Relaxed structures: Sn(100) on SrO-ended SrTiO3(001) (cubic perovskite structure)

The metal film is strained to fit the substrate, and the learned potential PET-MAD placed it. DFT then relaxed the substrate's upper half and the film's two nearest planes, with the rest of the film rigid.

The strained film alone (40 Sn atoms), relaxed in r2SCAN+rVV10:
40
Lattice="3.8971 7.7941 0 -7.7941 7.7941 0 0 0 32.8845" pbc="T T F"
Sn -0.333 0.523 18.369
Sn -1.123 3.635 18.385
Sn 1.247 5.689 18.361
Sn -1.882 6.757 18.369
Sn -4.982 7.244 18.384
Sn 0.493 8.821 18.383
Sn -2.688 9.887 18.36
Sn -5.755 10.359 18.368
Sn -0.304 11.933 18.371
Sn -3.461 12.995 18.379
Sn -0.331 0.478 21.31
Sn -1.117 3.594 21.323
Sn 1.259 5.72 21.306
Sn -1.894 6.715 21.319
Sn -4.979 7.278 21.322
Sn 0.483 8.842 21.321
Sn -2.675 9.834 21.297
Sn -5.755 10.399 21.31
Sn -0.299 11.957 21.311
Sn -3.453 12.947 21.318
Sn -0.999 3.101 24.295
Sn -4.312 4.66 24.295
Sn -1.779 6.219 24.295
Sn 1.144 6.219 24.295
Sn -5.091 7.778 24.295
Sn 3.677 7.778 24.295
Sn -2.558 9.337 24.295
Sn 0.365 9.337 24.295
Sn -5.87 10.895 24.295
Sn -3.337 12.454 24.295
Sn -0.415 0.763 27.229
Sn -1.194 3.881 27.229
Sn 1.339 5.44 27.229
Sn -4.896 6.998 27.229
Sn -1.973 6.998 27.229
Sn 0.56 8.557 27.229
Sn -5.676 10.116 27.229
Sn -2.753 10.116 27.229
Sn -0.22 11.675 27.229
Sn -3.532 13.234 27.229

The substrate's slab alone (54 O, 18 Sr and 18 Ti atoms), relaxed in r2SCAN+rVV10:
90
Lattice="3.8971 7.7941 0 -7.7941 7.7941 0 0 0 32.8845" pbc="T T F"
O -0.046 1.911 5.501
O -1.991 3.857 5.5
O 1.906 3.857 5.5
O -3.943 5.808 5.501
O -0.046 5.808 5.501
O -5.888 7.754 5.5
O -1.991 7.754 5.5
O 1.906 7.754 5.5
O -3.943 9.705 5.501
O -0.046 9.705 5.501
O -1.991 11.651 5.5
O -3.943 13.602 5.501
Ti -1.901 1.997 5.595
Ti -5.798 5.894 5.595
Ti -1.901 5.894 5.595
Ti 1.996 5.894 5.595
Ti -5.798 9.791 5.595
Ti -1.901 9.791 5.595
Sr -3.884 3.912 7.338
Sr 0.014 3.912 7.338
Sr -7.781 7.809 7.338
Sr -3.884 7.809 7.338
Sr 0.014 7.809 7.338
Sr -3.884 11.706 7.338
O -1.96 5.836 7.431
O 1.937 5.836 7.431
O -5.857 9.733 7.431
O -1.96 9.733 7.431
O 1.937 9.734 7.431
O -1.96 13.63 7.431
Ti -1.949 1.949 9.405
O 0 1.949 9.405
O -1.949 3.897 9.405
O 1.949 3.897 9.405
Ti -5.846 5.846 9.405
O -3.897 5.846 9.405
Ti -1.949 5.846 9.405
O 0 5.846 9.405
Ti 1.949 5.846 9.405
O -5.846 7.794 9.405
O -1.949 7.794 9.405
O 1.949 7.794 9.405
Ti -5.846 9.743 9.405
O -3.897 9.743 9.405
Ti -1.949 9.743 9.405
O 0 9.743 9.405
O -1.949 11.691 9.405
O -3.897 13.64 9.405
Sr -0.001 3.896 11.269
O -1.95 5.845 11.323
O 1.948 5.845 11.323
Sr -3.898 7.793 11.269
Sr -0.001 7.793 11.269
Sr 3.896 7.793 11.269
O -5.846 9.742 11.323
O -1.95 9.742 11.323
O 1.948 9.742 11.323
Sr -3.898 11.69 11.269
Sr -0.001 11.69 11.269
O -1.949 13.639 11.323
O -0.001 1.948 13.283
O -1.95 3.897 13.283
O 1.948 3.897 13.283
O -3.898 5.845 13.283
Ti -1.949 5.845 13.334
O -0.001 5.845 13.283
Ti 1.948 5.845 13.334
O -5.847 7.794 13.283
O -1.95 7.794 13.283
O 1.948 7.794 13.283
Ti -5.846 9.742 13.334
O -3.898 9.742 13.283
Ti -1.949 9.742 13.334
O -0.001 9.742 13.283
Ti 1.948 9.742 13.334
O -1.95 11.691 13.283
O -3.898 13.639 13.283
Ti -1.949 13.639 13.334
Sr -0.001 3.896 15.026
Sr -3.898 7.793 15.026
Sr -0.001 7.793 15.026
Sr 3.896 7.793 15.026
Sr -3.898 11.69 15.026
Sr -0.001 11.69 15.026
O -1.949 1.948 15.232
O -5.846 5.845 15.232
O -1.949 5.846 15.232
O 1.948 5.846 15.232
O -5.846 9.743 15.232
O -1.949 9.743 15.232

The strained film alone (40 Sn atoms), relaxed in r2SCAN+rVV10:
40
Lattice="3.8971 7.7941 0 -7.7941 7.7941 0 0 0 32.8845" pbc="T T F"
Sn -1.492 3.573 17.455
Sn -4.637 4.637 17.455
Sn 0.818 6.196 17.455
Sn -2.272 6.69 17.455
Sn -5.417 7.755 17.455
Sn 3.184 8.249 17.455
Sn 0.039 9.313 17.455
Sn -3.051 9.808 17.455
Sn -6.196 10.872 17.455
Sn -3.831 12.926 17.455
Sn -0.75 0.772 20.372
Sn -1.529 3.889 20.372
Sn 0.857 5.874 20.371
Sn -2.309 7.007 20.372
Sn -5.378 7.433 20.371
Sn 0.078 8.992 20.371
Sn -3.088 10.125 20.372
Sn -6.157 10.551 20.371
Sn -0.701 12.11 20.371
Sn -3.868 13.242 20.372
Sn -1.412 3.321 23.347
Sn 1.511 3.32 23.347
Sn -4.724 4.879 23.347
Sn -2.191 6.438 23.347
Sn 0.732 6.438 23.347
Sn -5.504 7.997 23.347
Sn 3.265 7.997 23.347
Sn -2.971 9.556 23.347
Sn -0.048 9.556 23.347
Sn -3.75 12.673 23.347
Sn -0.827 0.982 26.281
Sn -1.607 4.1 26.281
Sn 0.927 5.659 26.281
Sn -5.309 7.218 26.281
Sn -2.386 7.218 26.281
Sn 0.147 8.776 26.281
Sn -6.088 10.335 26.281
Sn -3.165 10.335 26.281
Sn -0.632 11.894 26.281
Sn -3.945 13.453 26.281
